Relaxed crystal structures

Na2GeSe3 (P21/c), relaxed in r2SCAN+rVV10:
{"group": "P2_1/c", "cell": {"a": 7.189, "b": 15.963, "c": 6.04, "beta": 116.31}, "sites": [["Na", "4e", 0.4333, 0.8339, 0.959], ["Na", "4e", 0.2227, 0.0251, 0.3879], ["Ge", "4e", 1.0335, 0.8312, 0.1857], ["Se", "4e", 0.9523, 0.8084, 0.7592], ["Se", "4e", 0.3847, 0.8537, 0.4345], ["Se", "4e", 0.8058, 0.9403, 0.1404]]}

Na2ZnGeSe4 (I-4), relaxed in r2SCAN+rVV10:
{"group": "I-4", "cell": {"a": 6.712, "c": 9.112}, "sites": [["Na", "2a", 0, 0, 0], ["Na", "2c", 0, 0.5, 0.25], ["Zn", "2d", 0.5, 0, 0.25], ["Ge", "2b", 0.5, 0.5, 0], ["Se", "8g", 0.3104, 0.2647, 0.1323]]}

Na2CdGeSe4 (I-4), relaxed in r2SCAN+rVV10:
{"group": "I-4", "cell": {"a": 6.803, "c": 9.569}, "sites": [["Na", "2a", 0, 0, 0], ["Na", "2c", 0, 0.5, 0.25], ["Cd", "2d", 0.5, 0, 0.25], ["Ge", "2b", 0.5, 0.5, 0], ["Se", "8g", 0.299, 0.2796, 0.1253]]}

Na2CdGeSe4 (I-42m), relaxed in r2SCAN+rVV10:
{"group": "I-42m", "cell": {"a": 5.802, "c": 13.466}, "sites": [["Na", "4d", 0, 0.5, 0.25], ["Cd", "2b", 0, 0, 0.5], ["Ge", "2a", 0, 0, 0], ["Se", "8i", 0.2266, 0.2266, 0.1079]]}

Na2CdGeSe4 (Pc), relaxed in r2SCAN+rVV10:
{"group": "Pn", "cell": {"a": 9.61, "b": 6.978, "c": 6.762, "beta": 89.85}, "sites": [["Na", "2a", 0.125, 0.1781, 0.5], ["Na", "2a", 0.3855, 0.6938, 0.5088], ["Cd", "2a", 0.3774, 0.3076, 0.0275], ["Ge", "2a", 0.13, 0.8177, 0.0317], ["Se", "2a", 0.1204, 0.7832, 0.3783], ["Se", "2a", 0.4156, 0.2997, 0.416], ["Se", "2a", 0.1432, 0.1413, 0.9319], ["Se", "2a", 0.3389, 0.6737, 0.9248]]}

Na2ThGeSe4 (P2/m), relaxed in r2SCAN+rVV10:
{"group": "P2/m", "cell": {"a": 7.205, "b": 4.203, "c": 7.196, "beta": 109.15}, "sites": [["Ge", "1a", 0, 0, 0], ["Th", "1e", 0.5, 0.5, 0], ["Na", "1f", 0, 0.5, 0.5], ["Na", "1g", 0.5, 0, 0.5], ["Se", "2m", 0.2502, 0, 0.7642], ["Se", "2n", 0.7588, 0.5, 0.7704]]}

Na2HgGeSe4 (I-4), relaxed in r2SCAN+rVV10:
{"group": "I-4", "cell": {"a": 6.767, "c": 9.787}, "sites": [["Na", "2a", 0, 0, 0], ["Na", "2c", 0, 0.5, 0.25], ["Hg", "2d", 0.5, 0, 0.25], ["Ge", "2b", 0.5, 0.5, 0], ["Se", "8g", 0.2966, 0.2794, 0.1223]]}

Na2HgGeSe4 (I-4), relaxed in r2SCAN:
{"group": "I-4", "cell": {"a": 6.703, "c": 10.298}, "sites": [["Na", "2a", 0, 0, 0], ["Na", "2c", 0, 0.5, 0.25], ["Hg", "2d", 0.5, 0, 0.25], ["Ge", "2b", 0.5, 0.5, 0], ["Se", "8g", 0.2974, 0.2785, 0.1201]]}

Na2ZrGeSe4 (P2/m), relaxed in r2SCAN+rVV10:
{"group": "P2/m", "cell": {"a": 6.95, "b": 3.947, "c": 7.106, "beta": 107.98}, "sites": [["Na", "1a", 0, 0, 0], ["Na", "1e", 0.5, 0.5, 0], ["Zr", "1f", 0, 0.5, 0.5], ["Ge", "1g", 0.5, 0, 0.5], ["Se", "2m", 0.2351, 0, 0.7208], ["Se", "2n", 0.2489, 0.5, 0.278]]}

Na2SnGeSe4 (P2/m), relaxed in r2SCAN+rVV10:
{"group": "P2/m", "cell": {"a": 6.791, "b": 3.951, "c": 7.332, "beta": 107.84}, "sites": [["Na", "1a", 0, 0, 0], ["Na", "1e", 0.5, 0.5, 0], ["Sn", "1f", 0, 0.5, 0.5], ["Ge", "1g", 0.5, 0, 0.5], ["Se", "2m", 0.2405, 0, 0.7271], ["Se", "2n", 0.2532, 0.5, 0.275]]}

Na2ZrGeSe4 (P2/c), relaxed in r2SCAN+rVV10:
{"group": "P2/c", "cell": {"a": 7.156, "b": 8.011, "c": 6.86, "beta": 109.08}, "sites": [["Zr", "2e", 0, 0.1291, 0.25], ["Ge", "2e", 0, 0.6151, 0.25], ["Na", "2f", 0.5, 0.379, 0.25], ["Na", "2f", 0.5, 0.8751, 0.25], ["Se", "4g", 0.7793, 0.1205, 0.5044], ["Se", "4g", 0.7763, 0.633, 0.5161]]}

Na2ZrGeSe4 (C2/c), relaxed in r2SCAN+rVV10:
{"group": "C2/c", "cell": {"a": 14.295, "b": 8.014, "c": 6.866, "beta": 109.08}, "sites": [["Zr", "4e", 0, 0.1298, 0.25], ["Ge", "4e", 0, 0.6129, 0.25], ["Na", "8f", 0.2485, 0.3768, 0.2389], ["Se", "8f", 0.8895, 0.1194, 0.5034], ["Se", "8f", 0.8878, 0.6334, 0.5164]]}
